Relaxed surfaces of NiMg3O4 (Pm-3m)

Miller indices refer to the conventional cell with roughly a = 4.2 Å. A slab's termination, or an adsorbate's site, needn't be the most stable one. Unless it was free, the lattice is the bulk crystal's, which may come from another functional.

A (100) slab (18 Mg, 6 Ni and 24 O atoms), relaxed in r2SCAN+U with the first 16 atoms held:
48
Lattice="5.9407 0 0 0 5.9407 0 0 0 24.8218" pbc="T T F"
Ni 0 0 11.361
Mg 2.97 0 11.361
O 1.485 1.485 11.361
O 4.456 1.485 11.361
Mg 0 2.97 11.361
Ni 2.97 2.97 11.361
O 1.485 4.456 11.361
O 4.456 4.456 11.361
O 0 0 13.461
O 2.97 0 13.461
Mg 1.485 1.485 13.461
Mg 4.456 1.485 13.461
O 0 2.97 13.461
O 2.97 2.97 13.461
Mg 1.485 4.456 13.461
Mg 4.456 4.456 13.461
Ni 0 0 7.206
Mg 2.97 0 7.176
O 1.485 1.485 7.162
O 4.456 1.485 7.162
Mg 0 2.97 7.176
Ni 2.97 2.97 7.206
O 1.485 4.456 7.162
O 4.456 4.456 7.162
O 0 0 9.268
O 2.97 0 9.271
Mg 1.485 1.485 9.26
Mg 4.456 1.485 9.26
O 0 2.97 9.271
O 2.97 2.97 9.268
Mg 1.485 4.456 9.26
Mg 4.456 4.456 9.26
Ni 0 0 15.572
Mg 2.97 0 15.554
O 1.485 1.485 15.551
O 4.456 1.485 15.551
Mg 0 2.97 15.554
Ni 2.97 2.97 15.572
O 1.485 4.456 15.551
O 4.456 4.456 15.551
Mg 1.485 1.485 17.616
Mg 4.456 1.485 17.616
Mg 1.485 4.456 17.616
Mg 4.456 4.456 17.616
O 0 0 17.69
O 2.97 0 17.664
O 0 2.97 17.664
O 2.97 2.97 17.69
